Relaxed structures: Fd-3m Y2Ti2O7(100) on Ia-3 AgSbF6(100)

2 cells of Y2Ti2O7(100) on 1 of AgSbF6(100), with [010] along [001]; the film is strained by −4.9% and −4.9% in the plane and +3.7% along its normal. The learned potential PET-MAD placed the film on the substrate, for up to three pairs of terminations. DFT then relaxed up to 6 Å on each side of the interface, with the rest of the substrate held and the rest of the film rigid, and the same atoms of each slab alone.

The interface (16 Ag, 96 F, 112 O, 16 Sb, 32 Ti and 32 Y atoms), relaxed in r2SCAN+rVV10:
304
Lattice="9.5874 0 0 0 9.5874 0 0 0 56" pbc="T T F"
F 8.573 4.522 7.516
F 5.803 5.048 7.502
F 3.6 0.522 7.59
Ag 7.085 2.76 7.55
Ag 7.288 6.815 7.579
F 1.197 9.054 7.596
F 9.157 1.594 7.819
F 5.216 7.994 7.8
F 4.161 3.137 8
F 0.634 6.43 7.995
F 6.161 0.838 8.22
F 8.225 8.738 8.225
F 1.476 3.79 8.326
F 3.311 5.788 8.333
Sb 0.107 0.149 8.943
Sb 4.688 9.434 8.938
Sb 4.628 4.653 9.005
Sb 0.164 4.925 9.011
F 1.503 1.18 9.709
F 6.129 3.644 9.687
F 8.264 5.944 9.708
F 3.296 8.403 9.708
F 8.998 3.462 9.978
F 5.382 6.12 9.97
F 4.327 1.299 10.123
F 0.467 8.282 10.123
F 8.48 0.787 10.283
F 5.905 8.799 10.275
F 3.61 4.159 10.525
F 1.195 5.427 10.519
Ag 7.347 2.514 11.517
Ag 7.018 7.061 11.522
Ag 2.613 2.215 11.567
Ag 2.176 7.374 11.57
F 1.093 0.587 12.425
F 5.887 4.206 12.425
F 8.494 5.381 12.425
F 3.7 9 12.425
F 5.381 1.442 12.773
F 0.587 3.352 12.773
F 4.206 6.236 12.773
F 9 8.146 12.773
F 8.146 1.093 13.279
F 3.352 3.7 13.279
F 1.442 5.887 13.279
F 6.236 8.494 13.279
Sb 0 0 13.867
Sb 4.794 0 13.867
Sb 0 4.794 13.867
Sb 4.794 4.794 13.867
F 3.352 1.093 14.454
F 8.146 3.7 14.454
F 6.236 5.887 14.454
F 1.442 8.494 14.454
F 0.587 1.442 14.96
F 5.381 3.352 14.96
F 9 6.236 14.96
F 4.207 8.146 14.96
F 5.887 0.587 15.308
F 1.093 4.207 15.308
F 3.7 5.381 15.308
F 8.494 9 15.308
Ag 2.397 2.397 16.263
Ag 7.191 2.397 16.263
Ag 2.397 7.191 16.263
Ag 7.191 7.191 16.263
F 3.7 0.587 17.218
F 8.494 4.206 17.218
F 5.887 5.381 17.218
F 1.093 9 17.218
F 9 1.442 17.567
F 4.207 3.352 17.567
F 0.587 6.236 17.567
F 5.381 8.146 17.567
F 6.236 1.093 18.073
F 1.442 3.7 18.073
F 3.352 5.887 18.073
F 8.146 8.494 18.073
Sb 0 0 18.66
Sb 4.794 0 18.66
Sb 0 4.794 18.66
Sb 4.794 4.794 18.66
F 1.442 1.093 19.247
F 6.236 3.7 19.247
F 8.146 5.887 19.247
F 3.352 8.494 19.247
F 4.206 1.442 19.754
F 9 3.352 19.754
F 5.381 6.236 19.754
F 0.587 8.146 19.754
F 8.494 0.587 20.102
F 3.7 4.207 20.102
F 1.093 5.381 20.102
F 5.887 9 20.102
Ag 6.762 2.152 20.88
Ag 2.781 6.942 20.885
Ag 1.989 2.621 21.016
Ag 7.596 7.555 21.105
F 2.978 9.178 21.989
F 4.781 1.59 22.306
F 4.277 5.604 22.251
F 9.278 6.227 22.286
F 7.091 0.408 22.453
F 9.362 1.875 22.541
F 6.253 3.826 22.579
F 1.519 4.328 22.658
F 9.362 8.803 22.671
F 6.675 6.353 23.06
F 2.383 1.748 23.204
F 2.157 6.847 23.181
Sb 3.775 0.491 23.472
F 5.033 8.7 23.515
Sb 8.54 0.594 23.66
Sb 5.399 5.106 23.679
Sb 0.772 5.692 23.741
F 4.027 3.889 24.264
F 8.982 4.557 24.328
F 7.776 2.018 24.616
F 0.267 7.174 24.849
F 2.712 9.156 24.784
F 4.614 6.342 24.872
F 7.633 9.005 24.858
F 0.321 0.407 24.981
F 4.644 1.343 24.953
F 6.266 4.242 25.181
F 1.815 5.098 25.222
O 7.386 6.539 25.703
O 2.174 2.08 25.797
Ag 0.097 2.989 26.175
Ti 2.029 0.541 26.738
Y 3.864 3.149 26.745
Y 8.68 7.928 26.81
Ti 6.805 5.454 26.924
Ag 3.048 6.5 26.864
O 7.838 4.041 27.43
O 3.083 8.737 27.389
O 5.043 5.036 27.556
O 0.542 9.584 27.652
O 0.685 6.741 27.77
O 5.358 2.033 27.866
O 2.459 4.21 28.12
O 2.774 1.527 28.171
O 7.637 6.468 28.265
O 5.248 7.612 28.431
O 0.177 2.627 28.461
O 7.762 9.223 28.456
Y 4.553 0.21 28.758
Y 9.437 4.982 28.77
Ti 9.293 0.921 29.238
Y 6.647 3.037 29.258
Ti 4.665 5.902 29.309
Y 1.774 7.922 29.258
Ti 2.016 2.904 29.356
Ti 6.884 7.887 29.443
O 3.177 6.327 30.201
O 5.165 4.36 30.285
O 7.994 1.569 30.374
O 8.065 4.367 30.412
O 0.312 9.118 30.36
O 3.241 9.132 30.427
O 0.909 1.787 30.516
O 1.272 4.329 30.535
O 6.032 9.234 30.532
O 3.304 2.448 30.605
O 5.709 6.701 30.595
O 8.07 7.248 30.693
O 5.793 2.117 31.215
O 0.991 6.857 31.159
Y 9.272 3.167 31.817
Ti 4.504 3.263 31.824
Ti 2.061 5.533 31.835
Y 2.258 0.817 31.927
Ti 6.89 0.791 31.865
Y 7.051 5.589 31.93
Y 4.486 8.044 31.901
Ti 9.311 8.032 31.871
O 3.338 4.43 32.73
O 8.132 9.224 32.73
O 5.733 0.07 33.165
O 0.944 2.033 33.171
O 3.773 2.038 33.172
O 7.704 2.032 33.168
O 5.736 3.995 33.168
O 0.94 4.864 33.165
O 2.91 6.826 33.168
O 5.738 6.826 33.171
O 8.567 6.832 33.172
O 0.943 8.789 33.168
O 8.134 4.431 33.611
O 3.341 9.224 33.611
Ti 4.539 0.842 34.472
Y 9.328 0.836 34.475
Y 2.138 3.232 34.48
Ti 6.932 3.233 34.467
Y 4.534 5.63 34.475
Ti 9.333 5.636 34.472
Ti 2.138 8.027 34.467
Y 6.931 8.026 34.48
O 5.739 2.032 35.34
O 0.945 6.826 35.34
O 3.343 1.599 35.783
O 8.13 2.464 35.783
O 0.51 4.429 35.78
O 3.341 4.429 35.783
O 6.173 4.433 35.777
O 8.137 6.393 35.783
O 3.336 7.258 35.783
O 1.38 9.226 35.777
O 5.304 9.222 35.78
O 8.135 9.223 35.783
O 0.943 2.034 36.226
O 5.737 6.828 36.226
Ti 2.141 0.834 37.087
Y 6.936 0.832 37.092
Y 4.543 3.231 37.085
Ti 9.325 3.235 37.08
Y 2.142 5.626 37.092
Ti 6.935 5.628 37.087
Ti 4.531 8.029 37.08
Y 9.337 8.025 37.085
O 8.132 4.43 37.955
O 3.338 9.224 37.955
O 0.94 0.07 38.39
O 2.91 2.032 38.393
O 5.738 2.033 38.396
O 8.567 2.038 38.397
O 0.943 3.995 38.393
O 5.733 4.864 38.39
O 0.944 6.826 38.396
O 3.773 6.832 38.397
O 7.704 6.826 38.393
O 5.736 8.789 38.393
O 3.341 4.431 38.836
O 8.134 9.224 38.836
Y 4.534 0.836 39.7
Ti 9.333 0.842 39.697
Ti 2.138 3.233 39.692
Y 6.931 3.232 39.705
Ti 4.539 5.636 39.697
Y 9.328 5.63 39.7
Y 2.138 8.026 39.705
Ti 6.932 8.027 39.692
O 0.945 2.032 40.566
O 5.739 6.826 40.566
O 8.137 1.599 41.008
O 3.336 2.464 41.009
O 1.38 4.433 41.003
O 5.304 4.429 41.005
O 8.135 4.429 41.008
O 3.343 6.393 41.008
O 8.13 7.258 41.009
O 0.51 9.222 41.005
O 3.341 9.223 41.008
O 6.173 9.226 41.003
O 5.737 2.034 41.451
O 0.943 6.828 41.451
Y 9.365 3.097 42.234
Y 4.571 7.891 42.234
Y 2.212 0.921 42.337
Ti 6.91 0.863 42.348
Ti 4.612 3.307 42.304
Ti 2.117 5.656 42.348
Y 7.006 5.715 42.337
Ti 9.406 8.101 42.304
O 3.277 4.374 42.968
O 8.071 9.167 42.968
O 7.704 2.136 43.478
O 2.911 6.93 43.478
O 5.79 4.186 43.621
O 8.413 4.509 43.618
O 0.996 8.98 43.621
O 3.619 9.303 43.618
O 1.041 2.151 43.763
O 5.835 6.945 43.763
O 3.862 2.194 43.89
O 8.656 6.987 43.89
O 5.906 0.283 43.998
O 1.113 5.077 43.998
Ti 7.152 3.384 44.71
Ti 2.358 8.178 44.71
Y 2.383 3.532 44.94
Y 7.176 8.325 44.94
Ti 4.395 0.826 44.97
Ti 9.188 5.619 44.97
Y 0.433 0.838 45.436
Y 5.227 5.631 45.436
O 2.643 0.279 45.718
O 7.437 5.072 45.718
O 5.825 2.598 45.753
O 1.031 7.392 45.753
O 8.522 2.603 45.916
O 3.728 7.397 45.916
O 3.434 4.781 46.345
O 8.228 9.575 46.345
O 5.159 0.279 46.797
O 1.35 2.433 46.769
O 0.366 5.073 46.797
O 6.144 7.227 46.769
Y 7.019 1.504 47.224
Y 2.225 6.298 47.224
Ti 9.485 3.342 47.297
Ti 4.691 8.136 47.297
O 8.379 2.68 48.521
O 3.585 7.473 48.521

The strained slab of Fd-3m Y2Ti2O7(100) alone (112 O, 32 Ti and 32 Y atoms), relaxed in r2SCAN+rVV10:
176
Lattice="9.5874 0 0 0 9.5874 0 0 0 36" pbc="T T F"
O 2.682 1.715 6.566
O 7.303 6.611 6.595
Ti 1.998 0.575 7.752
Y 8.559 7.938 7.834
Y 3.643 3.169 7.892
Ti 6.633 5.556 7.852
O 0.272 0.13 8.24
O 7.558 4.086 8.274
O 2.93 8.748 8.34
O 4.876 5.054 8.389
O 0.479 6.749 8.703
O 5.206 2.009 8.83
O 2.098 4.161 9.053
O 2.592 1.562 9.182
O 7.477 6.468 9.207
O 9.516 2.589 9.418
O 5.13 7.611 9.369
O 7.617 9.219 9.395
Y 9.305 4.873 9.528
Y 4.418 0.189 9.716
Ti 9.153 0.871 10.075
Y 6.601 2.989 10.148
Y 1.744 7.766 10.124
Ti 4.579 5.87 10.184
Ti 1.787 2.902 10.384
Ti 6.74 7.879 10.414
O 5.064 4.308 11.117
O 3.063 6.196 11.055
O 0.232 9.021 11.114
O 7.887 1.494 11.294
O 7.965 4.352 11.298
O 3.128 9.075 11.358
O 0.758 1.708 11.46
O 1.102 4.324 11.485
O 5.587 6.658 11.524
O 5.904 9.218 11.471
O 3.159 2.474 11.556
O 7.963 7.251 11.63
O 5.696 2.103 12.13
O 0.954 6.882 12.131
Y 9.157 3.15 12.736
Ti 4.426 3.262 12.727
Ti 9.242 8.045 12.749
Ti 6.817 0.793 12.788
Ti 1.976 5.517 12.766
Y 6.99 5.59 12.845
Y 4.405 8.046 12.846
Y 2.183 0.809 12.85
O 3.262 4.427 13.646
O 8.055 9.221 13.646
O 5.657 0.067 14.081
O 0.868 2.03 14.087
O 3.697 2.035 14.088
O 7.627 2.029 14.084
O 5.66 3.992 14.084
O 0.864 4.861 14.081
O 2.834 6.823 14.084
O 5.662 6.823 14.087
O 8.491 6.829 14.088
O 0.866 8.786 14.084
O 8.058 4.428 14.527
O 3.265 9.221 14.527
Ti 4.463 0.839 15.388
Y 9.252 0.833 15.391
Y 2.062 3.229 15.396
Ti 6.856 3.231 15.383
Y 4.458 5.627 15.391
Ti 9.257 5.633 15.388
Ti 2.062 8.024 15.383
Y 6.855 8.023 15.396
O 5.663 2.029 16.256
O 0.869 6.823 16.256
O 3.267 1.596 16.699
O 8.054 2.461 16.7
O 0.434 4.426 16.696
O 3.265 4.426 16.699
O 6.097 4.43 16.694
O 8.061 6.39 16.699
O 3.26 7.255 16.7
O 1.304 9.223 16.694
O 5.228 9.219 16.696
O 8.059 9.22 16.699
O 0.867 2.031 17.142
O 5.661 6.825 17.142
Ti 2.065 0.832 18.003
Y 6.86 0.829 18.008
Y 4.467 3.228 18.001
Ti 9.249 3.232 17.996
Y 2.066 5.623 18.008
Ti 6.859 5.625 18.003
Ti 4.455 8.026 17.996
Y 9.261 8.022 18.001
O 8.055 4.427 18.871
O 3.262 9.221 18.871
O 0.864 0.067 19.306
O 2.834 2.029 19.309
O 5.662 2.03 19.312
O 8.491 2.035 19.313
O 0.866 3.992 19.309
O 5.657 4.861 19.306
O 0.868 6.823 19.312
O 3.697 6.829 19.313
O 7.627 6.823 19.309
O 5.66 8.786 19.309
O 3.265 4.428 19.752
O 8.058 9.221 19.752
Y 4.458 0.833 20.616
Ti 9.257 0.839 20.613
Ti 2.062 3.231 20.608
Y 6.855 3.229 20.621
Ti 4.463 5.633 20.613
Y 9.252 5.627 20.616
Y 2.062 8.023 20.621
Ti 6.856 8.024 20.608
O 0.869 2.029 21.481
O 5.663 6.823 21.481
O 8.061 1.596 21.924
O 3.26 2.461 21.925
O 1.304 4.43 21.919
O 5.228 4.426 21.921
O 8.059 4.426 21.925
O 3.267 6.39 21.924
O 8.054 7.255 21.925
O 0.434 9.219 21.921
O 3.265 9.22 21.925
O 6.097 9.223 21.919
O 5.661 2.031 22.367
O 0.867 6.825 22.367
Y 9.289 3.094 23.15
Y 4.495 7.888 23.15
Ti 4.536 3.304 23.22
Ti 9.33 8.098 23.22
Y 2.136 0.918 23.253
Ti 6.834 0.86 23.264
Ti 2.041 5.653 23.264
Y 6.93 5.712 23.253
O 3.201 4.371 23.884
O 7.995 9.164 23.884
O 7.628 2.133 24.394
O 2.835 6.927 24.394
O 5.714 4.183 24.538
O 8.337 4.506 24.534
O 0.92 8.977 24.538
O 3.543 9.3 24.534
O 0.965 2.148 24.679
O 5.759 6.942 24.679
O 3.786 2.191 24.806
O 8.58 6.984 24.806
O 5.83 0.28 24.914
O 1.036 5.074 24.914
Ti 7.076 3.381 25.626
Ti 2.282 8.175 25.626
Ti 4.319 0.822 25.886
Y 2.307 3.529 25.856
Ti 9.112 5.616 25.886
Y 7.1 8.322 25.856
Y 0.357 0.835 26.352
Y 5.151 5.628 26.352
O 2.567 0.276 26.634
O 7.361 5.069 26.634
O 5.749 2.595 26.669
O 0.955 7.389 26.669
O 8.446 2.6 26.832
O 3.652 7.394 26.832
O 3.358 4.778 27.262
O 8.152 9.572 27.262
O 5.083 0.276 27.713
O 1.274 2.43 27.685
O 0.29 5.07 27.713
O 6.068 7.224 27.685
Y 6.943 1.502 28.14
Y 2.149 6.295 28.14
Ti 9.408 3.339 28.213
Ti 4.615 8.133 28.213
O 8.303 2.677 29.437
O 3.509 7.47 29.437

The interface (16 Ag, 96 F, 112 O, 16 Sb, 32 Ti and 32 Y atoms), relaxed in r2SCAN+rVV10:
304
Lattice="9.5874 0 0 0 9.5874 0 0 0 56" pbc="T T F"
F 8.573 4.522 7.025
F 5.803 5.048 7.011
F 3.6 0.522 7.1
Ag 7.085 2.76 7.06
Ag 7.288 6.815 7.089
F 1.197 9.054 7.106
F 9.157 1.594 7.328
F 5.216 7.994 7.31
F 4.161 3.137 7.51
F 0.634 6.43 7.505
F 6.161 0.838 7.73
F 8.225 8.738 7.735
F 1.476 3.79 7.836
F 3.311 5.788 7.843
Sb 4.688 9.434 8.448
Sb 0.107 0.149 8.453
Sb 4.628 4.653 8.515
Sb 0.164 4.925 8.52
F 1.503 1.18 9.219
F 6.129 3.644 9.197
F 8.264 5.944 9.218
F 3.296 8.403 9.218
F 8.998 3.462 9.488
F 5.382 6.12 9.48
F 4.327 1.299 9.633
F 0.467 8.282 9.633
F 8.48 0.787 9.793
F 5.905 8.799 9.785
F 3.61 4.159 10.035
F 1.195 5.427 10.029
Ag 7.347 2.514 11.027
Ag 7.018 7.061 11.032
Ag 2.613 2.215 11.077
Ag 2.176 7.374 11.08
F 1.093 0.587 11.934
F 5.887 4.206 11.934
F 8.494 5.381 11.934
F 3.7 9 11.934
F 5.381 1.442 12.283
F 0.587 3.352 12.283
F 4.206 6.236 12.283
F 9 8.146 12.283
F 8.146 1.093 12.789
F 3.352 3.7 12.789
F 1.442 5.887 12.789
F 6.236 8.494 12.789
Sb 0 0 13.376
Sb 4.794 0 13.376
Sb 0 4.794 13.376
Sb 4.794 4.794 13.376
F 3.352 1.093 13.964
F 8.146 3.7 13.964
F 6.236 5.887 13.964
F 1.442 8.494 13.964
F 0.587 1.442 14.47
F 5.381 3.352 14.47
F 9 6.236 14.47
F 4.207 8.146 14.47
F 5.887 0.587 14.818
F 1.093 4.207 14.818
F 3.7 5.381 14.818
F 8.494 9 14.818
Ag 2.397 2.397 15.773
Ag 7.191 2.397 15.773
Ag 2.397 7.191 15.773
Ag 7.191 7.191 15.773
F 3.7 0.587 16.728
F 8.494 4.206 16.728
F 5.887 5.381 16.728
F 1.093 9 16.728
F 9 1.442 17.077
F 4.207 3.352 17.077
F 0.587 6.236 17.077
F 5.381 8.146 17.077
F 6.236 1.093 17.583
F 1.442 3.7 17.583
F 3.352 5.887 17.583
F 8.146 8.494 17.583
Sb 0 0 18.17
Sb 4.794 0 18.17
Sb 0 4.794 18.17
Sb 4.794 4.794 18.17
F 1.442 1.093 18.757
F 6.236 3.7 18.757
F 8.146 5.887 18.757
F 3.352 8.494 18.757
F 4.206 1.442 19.263
F 9 3.352 19.263
F 5.381 6.236 19.263
F 0.587 8.146 19.263
F 8.494 0.587 19.612
F 3.7 4.207 19.612
F 1.093 5.381 19.612
F 5.887 9 19.612
Ag 7.261 7.284 20.501
Ag 2.375 7.194 20.608
Ag 2.521 2.315 20.686
Ag 7.306 2.46 20.728
F 8.509 5.338 21.288
F 0.957 0.66 21.51
F 3.801 8.927 21.488
F 5.832 4.261 21.609
F 5.459 1.389 21.85
F 0.668 3.368 21.879
F 8.98 8.129 21.987
F 4.09 6.252 22.071
F 6.25 8.427 22.394
F 1.37 5.846 22.465
F 8.081 0.935 22.618
F 3.383 3.74 22.585
Sb 9.422 4.777 22.85
Sb 0.052 9.56 23.028
Sb 4.839 9.553 22.965
Sb 4.838 4.857 23.092
F 8.007 3.594 23.198
F 3.345 1.081 23.322
F 1.579 8.49 23.327
F 6.191 5.962 23.715
F 8.72 6.212 23.806
F 0.644 1.425 24.087
F 4.184 8.186 24.1
F 5.449 3.417 24.218
F 5.899 0.61 24.387
F 0.76 4.212 24.443
F 3.797 5.302 24.669
F 8.928 8.904 24.726
Ag 2.468 2.844 24.869
Ag 2.056 6.882 25.066
O 3.96 1.837 25.974
O 7.491 4.278 26.013
O 2.115 9.071 26.097
O 0.153 6.377 26.259
Y 5.703 3.161 26.619
Ti 2.94 0.767 27.02
Ti 8.467 5.351 27.001
Y 0.221 8.469 26.999
O 1.264 1.025 28.037
O 6.567 2.042 28.248
O 4.048 9.441 28.168
O 9.258 4.342 28.349
O 6.206 4.75 28.272
O 8.199 6.872 28.325
O 3.684 2.553 28.394
O 1.36 7.622 28.609
O 8.568 9.461 28.803
O 3.539 5.282 28.971
O 5.748 7.455 29.254
Ti 5.254 5.683 29.493
Y 3.234 7.902 29.464
Ti 7.543 8.129 29.539
Ti 0.399 0.95 29.628
Y 5.128 1.178 29.564
Y 7.553 3.469 29.579
Ti 2.87 3.502 29.651
Y 0.407 6.029 29.675
O 1.564 2.332 30.411
O 8.727 1.846 30.792
O 3.967 2.803 30.943
O 1.937 4.729 30.93
O 6.064 4.804 30.942
O 8.554 7.422 30.944
O 6.727 9.345 30.914
O 3.904 9.45 30.913
O 1.074 9.499 30.936
O 8.761 4.698 30.978
O 4.195 6.62 31.117
O 6.341 2.281 31.421
O 1.597 7.136 31.442
Y 2.709 1.087 32.147
Ti 7.558 1.031 32.156
Y 0.402 3.495 32.182
Ti 2.815 5.884 32.186
Ti 5.184 3.497 32.297
Ti 0.384 8.265 32.273
Y 5.081 8.357 32.346
Y 7.637 5.787 32.381
O 3.966 4.682 33.104
O 8.76 9.476 33.104
O 6.362 0.322 33.538
O 1.573 2.284 33.545
O 4.402 2.29 33.546
O 8.332 2.284 33.542
O 6.365 4.247 33.541
O 1.568 5.116 33.538
O 3.538 7.078 33.542
O 6.366 7.078 33.545
O 9.195 7.083 33.546
O 1.571 9.04 33.541
O 8.763 4.683 33.985
O 3.969 9.476 33.985
Y 0.369 1.088 34.849
Ti 5.168 1.094 34.846
Ti 7.56 3.485 34.841
Ti 0.374 5.888 34.846
Y 5.163 5.882 34.849
Ti 2.767 8.279 34.841
Y 2.766 3.484 34.853
Y 7.56 8.278 34.853
O 6.367 2.284 35.714
O 1.573 7.078 35.714
O 3.972 1.851 36.157
O 8.758 2.716 36.157
O 1.139 4.681 36.154
O 3.97 4.681 36.157
O 6.802 4.685 36.151
O 8.766 6.645 36.157
O 3.965 7.51 36.157
O 2.008 9.478 36.151
O 5.933 9.474 36.154
O 8.764 9.475 36.157
O 1.571 2.286 36.6
O 6.365 7.08 36.6
Ti 2.77 1.086 37.46
Y 7.564 1.084 37.466
Ti 0.366 3.487 37.454
Y 5.172 3.483 37.459
Y 2.771 5.878 37.466
Ti 7.564 5.88 37.46
Y 0.378 8.277 37.459
Ti 5.16 8.281 37.454
O 8.76 4.682 38.329
O 3.966 9.476 38.329
O 1.568 0.322 38.764
O 3.538 2.284 38.767
O 6.366 2.284 38.77
O 9.195 2.29 38.771
O 1.571 4.247 38.767
O 6.362 5.116 38.764
O 1.573 7.078 38.77
O 4.402 7.083 38.771
O 8.332 7.078 38.767
O 6.365 9.04 38.767
O 3.969 4.683 39.21
O 8.763 9.476 39.21
Ti 0.374 1.094 40.071
Y 5.163 1.088 40.074
Ti 2.767 3.485 40.066
Y 7.56 3.484 40.079
Y 0.369 5.882 40.074
Ti 5.168 5.888 40.071
Y 2.766 8.278 40.079
Ti 7.56 8.279 40.066
O 1.573 2.284 40.939
O 6.367 7.078 40.939
O 8.766 1.851 41.382
O 3.965 2.716 41.382
O 2.008 4.685 41.376
O 5.933 4.681 41.379
O 8.764 4.681 41.382
O 3.972 6.645 41.382
O 8.758 7.51 41.382
O 1.139 9.474 41.379
O 3.97 9.475 41.382
O 6.802 9.478 41.376
O 6.365 2.286 41.825
O 1.571 7.08 41.825
Y 0.471 3.392 42.536
Y 5.265 8.186 42.536
Y 2.773 1.075 42.742
Ti 7.544 1.109 42.654
Ti 2.75 5.902 42.654
Y 7.567 5.868 42.742
Ti 5.145 3.498 42.756
Ti 0.351 8.292 42.756
O 3.922 4.726 43.555
O 8.715 9.519 43.555
O 6.2 0.279 43.92
O 8.371 2.453 43.92
O 1.406 5.073 43.92
O 3.578 7.247 43.92
O 1.559 2.296 43.96
O 4.398 2.251 43.99
O 6.394 4.248 43.991
O 9.192 7.044 43.99
O 6.352 7.09 43.96
O 1.601 9.042 43.991
O 3.538 0.317 45.339
Ti 5.281 1.004 45.342
Ti 7.644 3.369 45.343
O 8.332 5.111 45.339
Ti 0.487 5.797 45.342
Ti 2.85 8.162 45.343
Y 0.418 1.055 45.38
Y 2.796 3.434 45.382
Y 5.212 5.849 45.38
Y 7.59 8.227 45.382
O 6.209 2.437 46.176
O 1.416 7.231 46.176
O 8.835 2.7 46.522
O 1.15 4.602 46.522
O 4.042 7.494 46.522
O 5.944 9.395 46.522
O 3.987 4.66 46.638
O 8.781 9.454 46.638
O 1.836 2.016 46.823
O 6.63 6.81 46.823
Y 7.61 1.038 47.969
Ti 0.794 3.057 47.979
Y 2.817 5.831 47.969
Ti 5.587 7.851 47.979
O 9.235 2.09 48.955
O 1.762 4.199 48.954
O 4.441 6.884 48.955
O 6.556 8.992 48.954

The strained slab of Fd-3m Y2Ti2O7(100) alone (112 O, 32 Ti and 32 Y atoms), relaxed in r2SCAN+rVV10:
176
Lattice="9.5874 0 0 0 9.5874 0 0 0 36" pbc="T T F"
O 4.176 1.805 6.51
O 6.857 4.488 6.512
O 8.97 6.599 6.51
O 2.063 9.282 6.512
Ti 3.191 0.68 7.479
Y 5.207 3.456 7.476
Ti 7.984 5.474 7.479
Y 0.413 8.249 7.476
O 9.022 4.439 8.656
O 4.228 9.232 8.656
O 6.374 2.285 8.837
O 1.58 7.078 8.837
O 1.641 0.313 8.947
O 3.548 2.23 8.942
O 6.435 5.107 8.947
O 8.341 7.024 8.942
O 8.598 0.062 9.3
O 3.805 4.856 9.3
Ti 0.448 0.991 10.117
Y 5.173 1.071 10.086
O 1.135 2.727 10.107
Ti 2.868 3.42 10.114
Y 7.603 3.478 10.078
Ti 5.242 5.785 10.117
Y 0.38 5.865 10.086
O 5.928 7.521 10.107
Ti 7.662 8.214 10.114
Y 2.809 8.272 10.078
O 1.181 0.062 11.541
O 8.796 1.868 11.477
O 3.801 2.683 11.536
O 1.994 4.656 11.474
O 8.748 4.702 11.514
O 5.974 4.855 11.541
O 4.002 6.662 11.477
O 8.595 7.476 11.536
O 6.788 9.45 11.474
O 3.954 9.496 11.514
O 6.322 2.334 11.928
O 1.528 7.128 11.928
Ti 7.559 1.096 12.704
Y 0.373 3.491 12.738
Ti 2.766 5.89 12.704
Y 5.166 8.285 12.738
Ti 5.147 3.509 12.794
Ti 0.354 8.302 12.794
Y 2.858 1.006 12.93
Y 7.652 5.799 12.93
O 3.964 4.69 13.645
O 8.758 9.484 13.645
O 6.359 0.33 14.08
O 1.57 2.292 14.086
O 4.399 2.298 14.087
O 8.33 2.292 14.083
O 6.362 4.255 14.083
O 1.566 5.124 14.08
O 3.536 7.085 14.083
O 6.364 7.086 14.086
O 9.193 7.091 14.087
O 1.569 9.048 14.083
O 8.761 4.691 14.526
O 3.967 9.484 14.526
Y 0.366 1.096 15.39
Ti 5.165 1.102 15.387
Y 2.764 3.492 15.395
Ti 7.558 3.493 15.382
Ti 0.371 5.896 15.387
Y 5.16 5.89 15.39
Ti 2.764 8.287 15.382
Y 7.557 8.286 15.395
O 6.365 2.292 16.255
O 1.571 7.086 16.255
O 3.97 1.859 16.698
O 8.756 2.724 16.698
O 1.137 4.688 16.695
O 3.967 4.689 16.698
O 6.799 4.692 16.692
O 8.763 6.653 16.698
O 3.962 7.518 16.698
O 2.006 9.486 16.692
O 5.93 9.482 16.695
O 8.761 9.483 16.698
O 1.569 2.294 17.141
O 6.363 7.088 17.141
Ti 2.767 1.094 18.001
Y 7.562 1.092 18.007
Ti 0.363 3.495 17.995
Y 5.169 3.491 18
Y 2.768 5.886 18.007
Ti 7.561 5.888 18.001
Y 0.375 8.284 18
Ti 5.157 8.289 17.995
O 8.758 4.69 18.87
O 3.964 9.484 18.87
O 1.566 0.33 19.305
O 3.536 2.292 19.308
O 6.364 2.292 19.311
O 9.193 2.298 19.312
O 1.569 4.255 19.308
O 6.359 5.124 19.305
O 1.57 7.086 19.311
O 4.399 7.091 19.312
O 8.33 7.085 19.308
O 6.362 9.048 19.308
O 3.967 4.691 19.751
O 8.761 9.484 19.751
Ti 0.371 1.102 20.612
Y 5.16 1.096 20.615
Ti 2.764 3.493 20.607
Y 7.557 3.492 20.62
Y 0.366 5.89 20.615
Ti 5.165 5.896 20.612
Y 2.764 8.286 20.62
Ti 7.558 8.287 20.607
O 1.571 2.292 21.48
O 6.365 7.086 21.48
O 8.763 1.859 21.923
O 3.962 2.724 21.924
O 2.006 4.692 21.918
O 5.93 4.688 21.92
O 8.761 4.689 21.924
O 3.97 6.653 21.923
O 8.756 7.518 21.924
O 1.137 9.482 21.92
O 3.967 9.483 21.924
O 6.799 9.486 21.918
O 6.363 2.294 22.366
O 1.569 7.088 22.366
Y 0.469 3.4 23.078
Y 5.262 8.194 23.078
Ti 7.541 1.117 23.196
Ti 2.748 5.91 23.196
Y 2.771 1.083 23.283
Ti 5.142 3.506 23.297
Y 7.564 5.876 23.283
Ti 0.348 8.3 23.297
O 3.919 4.733 24.096
O 8.713 9.527 24.096
O 6.197 0.287 24.461
O 1.556 2.304 24.501
O 4.395 2.258 24.532
O 8.369 2.461 24.462
O 6.392 4.256 24.532
O 1.404 5.08 24.461
O 6.35 7.097 24.501
O 9.189 7.052 24.532
O 3.575 7.255 24.462
O 1.598 9.05 24.532
O 3.535 0.325 25.881
Ti 5.278 1.012 25.883
Y 0.415 1.063 25.922
Y 2.794 3.442 25.923
Ti 7.641 3.377 25.884
O 8.329 5.119 25.881
Ti 0.485 5.805 25.883
Y 5.209 5.857 25.922
Ti 2.848 8.17 25.884
Y 7.588 8.235 25.923
O 6.207 2.445 26.718
O 1.413 7.239 26.718
O 8.833 2.708 27.064
O 1.147 4.61 27.063
O 4.039 7.501 27.064
O 5.941 9.403 27.063
O 3.984 4.668 27.18
O 8.778 9.461 27.18
O 1.833 2.024 27.365
O 6.627 6.818 27.365
Y 7.608 1.046 28.51
Ti 0.791 3.065 28.52
Y 2.814 5.839 28.51
Ti 5.585 7.859 28.52
O 9.232 2.098 29.496
O 1.76 4.207 29.495
O 4.439 6.892 29.496
O 6.553 9 29.495
